Relaxed structures: P212121 GeF2(101) on R-3m BaTiF6(11-20)

2 cells of GeF2(101) on 3 of BaTiF6(11-20), with [010] along [1-10-1]; the film is strained by +3.8% and −5.0% in the plane and +1.7% along its normal. The learned potential PET-MAD placed the film on the substrate, for up to three pairs of terminations. DFT then relaxed up to 6 Å on each side of the interface, with the rest of the substrate held and the rest of the film rigid, and the same atoms of each slab alone.

The interface (15 Ba, 170 F, 40 Ge and 15 Ti atoms), relaxed in r2SCAN+rVV10:
240
Lattice="4.8692 0 0 0.8387 18.7523 0 0 0 51.2" pbc="T T F"
F 2.914 3.907 6.546
F 1.57 10.158 6.546
F 5.096 16.408 6.546
F 0.608 2.34 6.554
F 4.134 8.591 6.554
F 2.791 14.842 6.554
Ti 1.765 3.125 7.741
Ti 0.422 9.376 7.741
Ti 3.948 15.627 7.741
F 2.629 1.442 7.753
F 0.899 4.808 7.759
F 1.285 7.693 7.753
F 4.425 11.058 7.759
F 4.811 13.944 7.753
F 3.081 17.309 7.759
Ba 0.002 0.001 7.957
Ba 3.528 6.252 7.957
Ba 2.184 12.502 7.957
F 0.617 2.492 9.122
F 2.919 3.761 9.116
F 4.143 8.743 9.122
F 1.575 10.012 9.116
F 2.799 14.994 9.122
F 5.101 16.262 9.116
F 3.629 0.617 10.259
F 4.763 5.633 10.262
F 2.286 6.868 10.259
F 3.419 11.883 10.262
F 0.942 13.119 10.259
F 2.075 18.134 10.262
Ti 2.435 0 11.55
F 1.689 1.719 11.55
Ba 4.198 3.125 11.55
F 1.836 4.532 11.55
Ti 1.091 6.251 11.55
F 5.215 7.97 11.55
Ba 2.854 9.376 11.55
F 0.493 10.782 11.55
Ti 4.617 12.501 11.55
F 3.871 14.22 11.55
Ba 1.511 15.627 11.55
F 4.019 17.033 11.55
F 3.641 0.618 12.843
F 4.754 5.633 12.843
F 2.297 6.869 12.843
F 3.411 11.883 12.843
F 0.954 13.12 12.843
F 2.067 18.134 12.843
F 0.557 2.507 13.929
F 2.969 3.744 13.929
F 4.082 8.758 13.929
F 1.626 9.994 13.929
F 2.739 15.009 13.929
F 5.151 16.245 13.929
Ba 0 0 15.223
F 2.508 1.406 15.223
Ti 1.763 3.125 15.223
F 1.017 4.844 15.223
Ba 3.526 6.251 15.223
F 1.165 7.657 15.223
Ti 0.419 9.376 15.223
F 4.543 11.095 15.223
Ba 2.182 12.501 15.223
F 4.691 13.908 15.223
Ti 3.945 15.627 15.223
F 3.2 17.346 15.223
F 0.557 2.507 16.516
F 2.969 3.744 16.516
F 4.082 8.758 16.516
F 1.626 9.994 16.516
F 2.739 15.009 16.516
F 5.151 16.245 16.516
F 3.641 0.618 17.602
F 4.754 5.633 17.602
F 2.297 6.869 17.602
F 3.411 11.883 17.602
F 0.954 13.12 17.602
F 2.067 18.134 17.602
F 1.694 1.693 18.915
Ba 4.205 3.121 18.918
F 1.835 4.543 18.889
Ti 1.089 6.254 18.88
F 5.213 7.965 18.878
F 0.503 10.787 18.891
Ti 4.623 12.492 18.872
F 3.864 14.2 18.938
Ba 1.499 15.634 18.947
F 4.017 17.02 18.859
Ti 3.283 18.738 18.886
Ba 2.862 9.359 18.963
F 3.673 0.582 20.165
F 4.747 5.645 20.171
F 2.267 6.885 20.199
F 3.436 11.86 20.183
F 0.967 13.111 20.166
F 2.124 18.099 20.218
F 0.567 2.493 21.311
F 2.958 3.759 21.251
F 4.196 8.741 21.335
F 1.614 9.997 21.331
F 4.979 16.343 21.334
F 2.665 15.033 21.391
F 2.594 1.431 22.545
Ba 3.577 6.298 22.529
Ba 2.196 12.46 22.454
F 4.762 13.955 22.543
Ba 4.846 0.024 22.577
Ti 1.798 3.133 22.586
F 0.948 4.806 22.575
F 4.502 11.11 22.638
Ti 0.447 9.405 22.725
Ti 3.901 15.623 22.694
F 1.292 7.719 22.772
F 3.026 17.276 22.853
F 2.961 3.9 23.81
F 0.707 2.419 23.898
F 4.087 8.713 23.885
F 1.642 10.187 23.883
F 5.126 16.292 23.897
F 2.833 14.76 23.974
F 4.679 5.858 25.012
F 3.82 0.603 25.059
F 4.547 11.367 25.835
Ge 5.473 14.052 25.765
Ge 4.675 4.267 25.893
F 1.921 18.25 26.096
F 0.81 8.85 26.238
Ge 2.406 7.856 26.388
F 1.332 15.56 26.513
Ge 4.681 1 26.601
F 1.51 4.679 26.64
Ge 3.177 16.922 26.648
F 1.749 13.037 26.858
F 3.275 9.442 27.149
Ge 4.96 10.469 27.312
F 4.218 14.094 27.292
F 3.914 5.178 27.499
F 4.384 18.526 27.451
F 2.88 2.753 27.963
F 1.958 7.422 28.125
F 2.523 16.983 28.352
Ge 2.454 4.405 28.536
F 3.373 11.837 28.46
Ge 2.87 13.568 28.59
Ge 4.959 7.337 29.662
Ge 5.407 16.718 29.662
F 4.337 4.249 29.884
F 4.76 13.645 29.877
F 0.77 8.936 30.272
F 1.128 18.34 30.272
F 0.999 2.24 30.5
F 1.446 11.599 30.525
Ge 2.244 0.86 30.628
Ge 2.683 10.202 30.628
F 1.212 6.449 30.85
F 1.642 15.828 30.889
F 3.664 7.4 31.321
F 4.083 16.776 31.321
F 3.462 2.372 31.566
Ge 4.774 3.732 31.587
F 3.882 11.748 31.566
Ge 5.194 13.108 31.587
F 2.944 4.98 32.051
F 3.364 14.356 32.051
F 1.779 0.451 32.386
F 2.199 9.827 32.386
Ge 2.48 6.672 32.605
Ge 2.9 16.048 32.605
Ge 4.661 0.216 33.567
Ge 5.081 9.592 33.567
F 4.423 6.431 33.783
F 4.843 15.807 33.783
F 0.36 1.837 34.219
F 0.779 11.213 34.219
F 1.149 4.455 34.514
F 1.569 13.832 34.514
Ge 2.377 3.059 34.566
Ge 2.797 12.435 34.566
F 1.315 8.736 34.845
F 1.734 18.112 34.845
F 3.343 0.23 35.243
F 3.762 9.606 35.243
F 3.561 4.578 35.487
Ge 4.873 5.938 35.509
F 3.98 13.954 35.487
Ge 5.292 15.314 35.509
F 3.043 7.186 35.972
F 3.462 16.562 35.972
F 1.878 2.656 36.308
F 2.297 12.033 36.308
Ge 2.579 8.878 36.526
Ge 2.998 18.254 36.526
Ge 4.76 2.422 37.489
Ge 5.179 11.798 37.489
F 4.522 8.636 37.704
F 4.941 18.013 37.704
F 0.459 4.043 38.14
F 0.878 13.419 38.14
F 1.248 6.661 38.435
F 1.667 16.037 38.435
Ge 2.476 5.265 38.487
Ge 2.895 14.641 38.487
F 0.994 1.565 38.766
F 1.413 10.941 38.766
F 3.441 2.435 39.164
F 3.861 11.811 39.164
F 3.691 6.795 39.446
Ge 4.996 8.149 39.443
F 4.11 16.171 39.446
Ge 5.415 17.525 39.443
F 2.73 0.093 40.091
F 3.149 9.469 40.091
F 2.011 4.859 40.213
F 2.431 14.235 40.213
Ge 2.201 1.813 40.438
Ge 2.62 11.189 40.438
Ge 4.858 4.774 41.613
Ge 5.277 14.15 41.613
F 4.167 1.865 42.023
F 0.568 6.437 41.967
F 4.587 11.241 42.023
F 0.987 15.813 41.967
F 1.251 9.182 42.463
F 1.67 18.558 42.463
Ge 2.612 7.817 42.695
Ge 3.032 17.193 42.695
F 1.301 4.05 42.877
F 1.72 13.427 42.877
F 3.716 5.002 43.405
F 4.135 14.378 43.405
Ge 4.72 1.157 43.617
F 3.678 9.33 43.608
Ge 5.14 10.533 43.617
F 4.097 18.706 43.608
F 1.963 7.396 44.287
F 2.382 16.772 44.287
F 2.951 2.712 44.457
Ge 2.311 4.402 44.527
F 3.371 12.088 44.457
Ge 2.73 13.779 44.527

The strained slab of P212121 GeF2(101) alone (80 F and 40 Ge atoms), relaxed in r2SCAN+rVV10:
120
Lattice="4.8692 0 0 0.8387 18.7523 0 0 0 32" pbc="T T F"
Ge 4.992 4.645 6.616
Ge 5.416 14.025 6.622
F 4.266 1.959 6.888
F 4.697 11.319 6.881
F 0.862 6.241 7.071
F 1.284 15.626 7.072
F 1.335 9.099 7.241
F 1.746 18.484 7.237
Ge 2.714 7.854 7.519
Ge 3.127 17.24 7.512
F 1.4 3.794 7.69
F 1.821 13.171 7.698
F 3.85 4.827 8.215
F 4.274 14.211 8.223
Ge 4.845 1.215 8.392
F 3.777 9.34 8.401
Ge 5.27 10.581 8.392
F 4.189 18.726 8.394
F 2.113 7.507 9.216
F 2.53 16.896 9.211
F 3.01 2.53 9.341
F 3.435 11.911 9.347
Ge 2.496 4.254 9.492
Ge 2.918 13.635 9.496
Ge 5.004 7.331 10.609
Ge 5.42 16.711 10.602
F 4.345 4.31 10.843
F 4.772 13.684 10.839
F 0.746 8.953 11.211
F 1.166 18.336 11.202
F 1.056 2.269 11.494
F 1.472 11.645 11.494
Ge 2.297 0.871 11.592
Ge 2.715 10.248 11.592
F 1.259 6.468 11.821
F 1.678 15.851 11.817
F 3.691 7.434 12.28
F 4.11 16.81 12.28
F 3.49 2.406 12.524
Ge 4.802 3.766 12.546
F 3.909 11.782 12.524
Ge 5.221 13.142 12.546
F 2.972 5.014 13.009
F 3.391 14.39 13.009
F 1.807 0.485 13.345
F 2.226 9.861 13.345
Ge 2.508 6.706 13.563
Ge 2.927 16.082 13.563
Ge 4.689 0.25 14.526
Ge 5.108 9.626 14.526
F 4.451 6.464 14.741
F 4.87 15.841 14.741
F 0.387 1.871 15.177
F 0.807 11.247 15.177
Ge 2.405 3.093 15.524
F 1.177 4.489 15.472
Ge 2.824 12.469 15.524
F 1.596 13.865 15.472
F 1.342 8.77 15.803
F 1.761 18.146 15.803
F 3.37 0.263 16.201
F 3.789 9.639 16.201
F 3.588 4.612 16.445
F 4.008 13.988 16.445
Ge 4.9 5.972 16.467
Ge 5.32 15.348 16.467
F 3.07 7.219 16.93
F 3.49 16.595 16.93
F 1.906 2.69 17.266
F 2.325 12.066 17.266
Ge 2.606 8.911 17.484
Ge 3.026 18.288 17.484
Ge 4.787 2.456 18.447
Ge 5.207 11.832 18.447
F 4.549 8.67 18.662
F 4.969 18.046 18.662
F 0.486 4.076 19.099
F 0.905 13.453 19.099
Ge 2.503 5.298 19.446
F 1.275 6.695 19.393
Ge 2.923 14.675 19.446
F 1.695 16.071 19.393
F 1.021 1.599 19.724
F 1.44 10.975 19.724
F 3.469 2.469 20.122
F 3.888 11.845 20.122
F 3.718 6.829 20.405
Ge 5.023 8.182 20.401
F 4.137 16.205 20.405
Ge 5.443 17.559 20.401
F 2.757 0.127 21.049
F 3.177 9.503 21.049
F 2.039 4.892 21.171
F 2.458 14.268 21.171
Ge 2.228 1.847 21.396
Ge 2.647 11.223 21.396
Ge 4.885 4.808 22.572
Ge 5.305 14.184 22.572
F 0.595 6.471 22.925
F 1.015 15.847 22.925
F 4.195 1.898 22.981
F 4.614 11.275 22.981
F 1.278 9.216 23.422
F 1.698 18.592 23.422
Ge 2.64 7.851 23.653
Ge 3.059 17.227 23.653
F 1.329 4.084 23.835
F 1.748 13.46 23.835
F 3.743 5.036 24.363
F 4.162 14.412 24.363
Ge 4.748 1.191 24.575
F 3.705 9.364 24.567
Ge 5.167 10.567 24.575
F 4.124 18.74 24.567
F 1.99 7.429 25.245
F 2.409 16.806 25.245
F 2.979 2.746 25.415
F 3.398 12.122 25.415
Ge 2.338 4.436 25.485
Ge 2.757 13.812 25.485
